Relaxed structures from a DFT study of the etch step (*N)SnF3 + HF(g) + H2O(g) → *NH + H2O(g) + SnF4(g) (HF breaking the last Sn-N back bond, with H2O as the proton's relay; once the site has reacted with 2 HF; Sn in place of the reacting Si atom; the site also has a dative bond to *NH; the site also has a dative bond to *NH2) on β-Si3N4(0001) with 6.0 NH2 and 6.0 NH per nm²

They can include metastable forms, forms that only their symmetry keeps from distorting, and reference structures, such as a clean host or a free molecule. Many lattices were held, and may come from another functional. Learned potentials proposed many of the starting structures, and made any amorphous part.

A slab (4 F, 48 H, 68 N, 1 O, 44 Si and 1 Sn atoms), relaxed in r2SCAN+rVV10 with the first 60 atoms held:
166
Lattice="13.1581 0 0 -6.5791 11.3953 0 0 0 25" pbc="T T F"
H 10.907 0.976 6
H 6.859 1.361 6
H 1.971 1.461 6
H 4.328 4.775 6
H 0.28 5.159 6
H 8.55 5.26 6
H -2.251 8.573 6
H 6.859 8.958 6
H 1.971 9.058 6
H 4.546 1.866 6.36
H -0.657 2.727 6.36
H 9.269 3.005 6.359
H -2.033 5.664 6.36
H 5.922 6.525 6.36
H 2.689 6.803 6.359
H 4.546 9.463 6.36
H -0.657 10.323 6.36
H -3.89 10.602 6.359
N 8.772 0 7.197
Si 10.487 0.212 7.197
Si 7.731 1.379 7.197
Si 1.52 2.207 7.197
N -0.203 2.392 7.197
N 4.609 2.426 7.197
N 8.752 2.779 7.197
N 2.193 3.798 7.197
Si 3.908 4.011 7.197
Si 1.152 5.177 7.197
Si 8.099 6.006 7.197
N -1.97 6.225 7.197
N 6.376 6.191 7.197
N 2.173 6.577 7.197
N -4.386 7.597 7.197
Si -2.672 7.809 7.197
Si 7.731 8.975 7.197
Si 1.52 9.804 7.197
N -0.203 9.989 7.197
N 4.609 10.023 7.197
N -4.406 10.375 7.197
N 4.386 0 8.649
N 10.985 1.02 8.649
N 1.97 1.372 8.649
N 6.783 1.406 8.649
Si 5.059 1.591 8.649
Si -1.152 2.42 8.649
Si 9.251 3.586 8.649
N -2.193 3.799 8.649
N 4.406 4.818 8.649
N 0.203 5.205 8.649
N 8.549 5.171 8.649
Si -1.52 5.389 8.649
Si 5.427 6.218 8.649
Si 2.672 7.384 8.649
N 4.386 7.597 8.649
N -2.173 8.617 8.649
N 1.97 8.969 8.649
N 6.782 9.003 8.649
Si 5.059 9.188 8.649
Si -1.152 10.017 8.649
Si -3.908 11.183 8.649
N 8.769 0.01 10.123
Si 10.484 0.198 10.091
Si 7.736 1.402 10.103
Si 1.515 2.214 10.088
N -0.223 2.385 10.112
N 4.629 2.422 10.093
N 8.773 2.794 10.105
N 2.191 3.802 10.149
Si 3.913 4.001 10.107
Si 1.158 5.195 10.118
Si 8.084 5.999 10.104
N -1.947 6.212 10.099
N 6.357 6.169 10.094
N 2.177 6.596 10.091
N 8.771 7.583 10.102
Si -2.671 7.794 10.101
Si 7.742 8.97 10.096
Si 1.502 9.813 10.095
N -0.219 9.986 10.095
N 4.621 10.02 10.092
N -4.388 10.367 10.097
N 2.038 1.351 11.457
Si -1.2 2.41 11.544
Si 2.686 7.429 11.528
N 1.962 8.992 11.54
N 6.799 8.988 11.538
Si 5.098 9.175 11.538
N 10.972 1 11.575
N 6.794 1.439 11.558
Si 5.071 1.582 11.55
Si 9.25 3.616 11.566
N 4.382 4.806 11.568
N 0.236 5.215 11.595
N 8.538 5.18 11.56
Si -1.486 5.402 11.57
Si 5.414 6.2 11.554
N 4.399 7.602 11.616
N -2.201 8.607 11.55
Si -1.168 9.983 11.557
Si -3.886 11.17 11.555
N -2.17 11.385 11.649
N -2.176 3.806 11.657
H 2.384 1.996 12.166
H 0.349 1.317 12.794
N 4.502 2.453 12.914
N 8.773 2.716 12.942
H 0.653 2.875 12.924
N 6.421 6.202 12.926
N -2.014 6.269 12.929
N 2.203 6.606 12.918
N -0.173 9.961 12.938
N 4.583 10.046 12.919
Si 10.402 0.155 12.966
Si 7.709 1.377 13.023
N -0.139 2.207 12.968
Si 8.117 6.034 13.023
Si -2.693 7.83 13.041
Si 7.713 8.977 13.025
Si 1.512 9.771 13.019
N -4.481 10.393 12.96
Si 3.898 4.054 13.055
Si 1.141 5.296 13.095
N -4.396 7.624 13.101
N 2.138 11.379 13.135
N 2.183 3.921 13.313
H 2.941 6.594 13.619
H 6.045 6.815 13.648
H 4.29 1.831 13.688
H 9.337 2.986 13.745
H -2.287 5.629 13.674
H 4.31 9.404 13.662
H -0.558 10.554 13.669
H -4.587 10.992 13.775
H 2.003 3.472 14.218
N 6.732 1.339 14.44
N 6.742 8.893 14.446
N 2.093 9.001 14.449
N 4.426 4.883 14.462
N 8.622 5.271 14.466
N 0.204 5.361 14.497
N -2.227 8.502 14.538
N 10.853 0.793 14.589
H 5.407 5.04 14.642
H -0.541 6.024 14.627
H 1.774 8.06 14.64
H 6.156 2.142 14.656
H -1.248 8.683 14.702
H 8.257 4.395 14.8
H 6.405 9.792 14.774
F 11.141 3.466 14.899
H -2.796 9.235 14.937
F 0.417 0.365 15.003
H 10.076 1.291 15.019
Sn -0.615 2.061 15.109
H 9.02 5.828 15.208
H 7.245 8.447 15.206
H 4.433 11.365 15.172
H 7.162 0.969 15.277
H 3.894 4.747 15.31
H 2.025 9.571 15.283
H 0.482 4.919 15.362
F 1.043 2.956 15.655
H -1.733 4.484 16.46
F 11.979 1.799 16.958
O -1.274 4.732 17.276
H -1.134 3.876 17.698

A slab (4 F, 48 H, 68 N, 1 O, 44 Si and 1 Sn atoms), relaxed in r2SCAN+rVV10 with the first 60 atoms held:
166
Lattice="13.1581 0 0 -6.5791 11.3953 0 0 0 25" pbc="T T F"
H 10.907 0.976 6
H 6.859 1.361 6
H 1.971 1.461 6
H 4.328 4.775 6
H 0.28 5.159 6
H 8.55 5.26 6
H -2.251 8.573 6
H 6.859 8.958 6
H 1.971 9.058 6
H 4.546 1.866 6.36
H -0.657 2.727 6.36
H 9.269 3.005 6.359
H -2.033 5.664 6.36
H 5.922 6.525 6.36
H 2.689 6.803 6.359
H 4.546 9.463 6.36
H -0.657 10.323 6.36
H -3.89 10.602 6.359
N 8.772 0 7.197
Si 10.487 0.212 7.197
Si 7.731 1.379 7.197
Si 1.52 2.207 7.197
N -0.203 2.392 7.197
N 4.609 2.426 7.197
N 8.752 2.779 7.197
N 2.193 3.798 7.197
Si 3.908 4.011 7.197
Si 1.152 5.177 7.197
Si 8.099 6.006 7.197
N -1.97 6.225 7.197
N 6.376 6.191 7.197
N 2.173 6.577 7.197
N -4.386 7.597 7.197
Si -2.672 7.809 7.197
Si 7.731 8.975 7.197
Si 1.52 9.804 7.197
N -0.203 9.989 7.197
N 4.609 10.023 7.197
N -4.406 10.375 7.197
N 4.386 0 8.649
N 10.985 1.02 8.649
N 1.97 1.372 8.649
N 6.783 1.406 8.649
Si 5.059 1.591 8.649
Si -1.152 2.42 8.649
Si 9.251 3.586 8.649
N -2.193 3.799 8.649
N 4.406 4.818 8.649
N 0.203 5.205 8.649
N 8.549 5.171 8.649
Si -1.52 5.389 8.649
Si 5.427 6.218 8.649
Si 2.672 7.384 8.649
N 4.386 7.597 8.649
N -2.173 8.617 8.649
N 1.97 8.969 8.649
N 6.782 9.003 8.649
Si 5.059 9.188 8.649
Si -1.152 10.017 8.649
Si -3.908 11.183 8.649
N 8.783 0.001 10.121
Si 10.499 0.198 10.108
Si 7.742 1.382 10.098
Si 1.496 2.219 10.105
N -0.23 2.4 10.126
N 4.6 2.409 10.093
N 8.754 2.788 10.089
Si 3.918 4.005 10.108
Si 1.156 5.185 10.114
Si 8.077 6.009 10.098
N -1.944 6.235 10.08
N 6.357 6.195 10.089
N 2.178 6.585 10.093
N 8.775 7.588 10.114
Si -2.666 7.808 10.101
Si 7.738 8.963 10.096
Si 1.51 9.807 10.1
N -0.213 9.993 10.089
N 4.632 10.017 10.096
N -4.371 10.349 10.083
N 2.195 3.781 10.154
N 6.81 1.414 11.547
Si -1.259 2.469 11.532
Si 9.202 3.626 11.54
N 4.393 4.818 11.546
N 8.5 5.186 11.55
Si -1.504 5.422 11.54
N -2.18 8.618 11.547
N 1.952 8.976 11.548
N 6.806 9.011 11.549
N 4.416 0.025 11.623
H 0.858 0.706 11.608
N 11.007 1.001 11.58
N 1.763 1.203 11.581
Si 5.103 1.615 11.556
N 10.911 3.856 11.569
N 0.216 5.189 11.569
Si 5.411 6.208 11.552
Si 2.673 7.41 11.551
N 4.389 7.602 11.629
Si 5.089 9.179 11.555
Si -1.149 10.002 11.553
Si -3.829 11.088 11.551
N 4.591 2.496 12.909
N 8.735 2.735 12.916
N 6.414 6.215 12.928
N -2.012 6.281 12.91
N 2.174 6.56 12.938
N -0.159 10.005 12.936
N 4.578 10.046 12.926
N -4.334 10.246 12.919
Si 10.453 0.189 13.04
Si 7.717 1.369 13.03
Si 3.909 4.058 13.041
Si 1.165 5.195 13.047
Si 8.101 6.007 13.023
Si -2.695 7.843 13.037
Si 7.727 8.942 13.029
Si 1.536 9.798 13.02
N 8.755 -0.001 13.136
N -0.471 2.6 13.105
N 8.767 7.581 13.142
N 2.216 3.858 13.247
H -0.551 3.567 13.466
H -2.337 5.654 13.642
H 2.931 6.519 13.625
H -0.515 10.657 13.636
H 4.386 1.879 13.693
H 9.262 3.009 13.737
H 6.028 6.816 13.654
H 4.282 9.413 13.667
Sn 1.487 2.023 13.754
H -1.116 2.08 13.75
H -4.062 10.708 13.782
F 0.456 0.39 14.242
N 6.769 1.288 14.45
N 4.371 4.972 14.424
N 0.112 5.145 14.404
N 8.635 5.176 14.444
N 6.75 8.893 14.442
N 2.099 9 14.434
N 10.941 0.97 14.504
N -2.173 8.495 14.533
F 3.022 1.054 14.563
H 5.353 5.058 14.64
H -0.507 5.917 14.603
H 1.791 8.059 14.632
H -1.199 8.768 14.574
H 6.302 9.769 14.678
H 6.169 2.027 14.793
H 8.087 4.388 14.766
H 11.79 0.642 14.954
H -2.735 9.214 14.968
H 7.183 0.8 15.232
H 10.225 1.215 15.171
H 0.464 4.683 15.234
H 8.827 5.798 15.22
H 7.254 8.542 15.248
H 3.852 4.726 15.26
H 2.151 9.565 15.27
F 1.03 2.659 15.632
F 5.435 2.816 16.538
H 2.3 3.097 16.467
H 4.496 3.018 16.681
O 3.069 3.506 16.949
H 2.848 3.468 17.884

A slab (4 F, 48 H, 68 N, 1 O, 44 Si and 1 Sn atoms), relaxed in r2SCAN+rVV10 with the first 60 atoms held:
166
Lattice="13.1581 0 0 -6.5791 11.3953 0 0 0 25" pbc="T T F"
H 10.907 0.976 6
H 6.859 1.361 6
H 1.971 1.461 6
H 4.328 4.775 6
H 0.28 5.159 6
H 8.55 5.26 6
H -2.251 8.573 6
H 6.859 8.958 6
H 1.971 9.058 6
H 4.546 1.866 6.36
H -0.657 2.727 6.36
H 9.269 3.005 6.359
H -2.033 5.664 6.36
H 5.922 6.525 6.36
H 2.689 6.803 6.359
H 4.546 9.463 6.36
H -0.657 10.323 6.36
H -3.89 10.602 6.359
N 8.772 0 7.197
Si 10.487 0.212 7.197
Si 7.731 1.379 7.197
Si 1.52 2.207 7.197
N -0.203 2.392 7.197
N 4.609 2.426 7.197
N 8.752 2.779 7.197
N 2.193 3.798 7.197
Si 3.908 4.011 7.197
Si 1.152 5.177 7.197
Si 8.099 6.006 7.197
N -1.97 6.225 7.197
N 6.376 6.191 7.197
N 2.173 6.577 7.197
N -4.386 7.597 7.197
Si -2.672 7.809 7.197
Si 7.731 8.975 7.197
Si 1.52 9.804 7.197
N -0.203 9.989 7.197
N 4.609 10.023 7.197
N -4.406 10.375 7.197
N 4.386 0 8.649
N 10.985 1.02 8.649
N 1.97 1.372 8.649
N 6.783 1.406 8.649
Si 5.059 1.591 8.649
Si -1.152 2.42 8.649
Si 9.251 3.586 8.649
N -2.193 3.799 8.649
N 4.406 4.818 8.649
N 0.203 5.205 8.649
N 8.549 5.171 8.649
Si -1.52 5.389 8.649
Si 5.427 6.218 8.649
Si 2.672 7.384 8.649
N 4.386 7.597 8.649
N -2.173 8.617 8.649
N 1.97 8.969 8.649
N 6.782 9.003 8.649
Si 5.059 9.188 8.649
Si -1.152 10.017 8.649
Si -3.908 11.183 8.649
N 8.784 0.005 10.116
Si 10.5 0.2 10.108
Si 7.742 1.384 10.098
Si 1.496 2.216 10.108
N -0.23 2.399 10.125
N 4.604 2.411 10.096
N 8.753 2.79 10.089
N 2.196 3.778 10.147
Si 3.916 4.005 10.105
Si 1.153 5.178 10.113
Si 8.077 6.008 10.099
N -1.944 6.233 10.081
N 6.356 6.195 10.088
N 2.176 6.581 10.096
N 8.777 7.586 10.115
Si -2.665 7.807 10.102
Si 7.74 8.963 10.095
Si 1.511 9.812 10.098
N -0.213 9.994 10.089
N 4.632 10.019 10.097
N -4.37 10.35 10.083
N 6.813 1.413 11.549
Si -1.255 2.469 11.533
Si 9.201 3.624 11.542
N 4.386 4.824 11.542
Si -1.503 5.418 11.54
Si 2.671 7.417 11.542
N -2.178 8.616 11.549
N 1.964 8.99 11.545
N 6.808 9.006 11.548
N 4.415 0.028 11.625
H 0.859 0.717 11.624
N 11.009 1.001 11.581
N 1.765 1.209 11.583
Si 5.107 1.617 11.561
N 10.909 3.854 11.571
N 0.214 5.168 11.565
N 8.494 5.182 11.552
Si 5.409 6.211 11.55
N 4.388 7.605 11.628
Si 5.092 9.18 11.552
Si -1.153 10.004 11.553
Si -3.833 11.096 11.551
N 4.612 2.504 12.92
N 8.737 2.733 12.921
N 6.413 6.232 12.927
N -2.006 6.279 12.91
N 2.13 6.579 12.918
N -0.161 10.003 12.937
N 4.586 10.048 12.925
N -4.337 10.246 12.914
Si 10.461 0.189 13.042
Si 7.719 1.365 13.033
Si 3.899 4.047 13.028
Si 1.159 5.193 13.049
Si 8.1 6.004 13.027
Si -2.691 7.841 13.04
Si 7.734 8.941 13.026
Si 1.532 9.806 13.014
N -0.47 2.6 13.11
N 8.769 7.576 13.149
N 2.186 11.392 13.127
N 2.212 3.859 13.22
H -0.552 3.568 13.466
H -2.335 5.654 13.644
H 6.051 6.866 13.638
H -0.506 10.672 13.628
H 4.39 1.882 13.698
H 9.299 2.972 13.729
H 4.423 9.429 13.713
Sn 1.486 2.031 13.793
H -1.115 2.082 13.754
H 2.529 6.966 13.765
H -4.04 10.695 13.776
F 0.448 0.386 14.238
N 0.143 5.156 14.427
N 8.624 5.168 14.445
N 6.754 8.904 14.443
F 3.034 1.029 14.522
N 10.939 0.957 14.513
N 6.777 1.254 14.451
N 4.451 4.78 14.5
N -2.18 8.507 14.531
N 2.032 8.986 14.46
H 5.458 4.854 14.585
H -0.506 5.899 14.634
H -1.236 8.865 14.569
H 8.119 4.343 14.74
H 4.06 5.691 14.713
H 6.384 9.81 14.707
H 6.193 1.984 14.838
H 1.408 8.272 14.818
H 11.801 0.656 14.957
H -2.8 9.133 15.025
H 7.205 0.76 15.223
H 10.227 1.204 15.184
H 0.476 4.651 15.242
H 8.787 5.771 15.242
H 7.247 8.508 15.236
H 2.282 9.612 15.216
F 1.059 2.668 15.637
H 3.719 3.955 15.928
H 2.668 2.986 16.548
F 5.737 2.517 16.772
O 3.483 3.473 16.762
H 4.793 2.799 16.855
